Relaxed crystal structures

Hf5ZrN6 (P63/mcm), relaxed in r2SCAN:
{"group": "P6_3/mcm", "cell": {"a": 5.507, "c": 10.685}, "sites": [["Zr", "2b", 0, 0, 0], ["Hf", "4d", "1/3", "2/3", 0], ["Hf", "6g", 0.3314, 0, 0.25], ["N", "12k", 0.6621, 0, 0.1191]]}
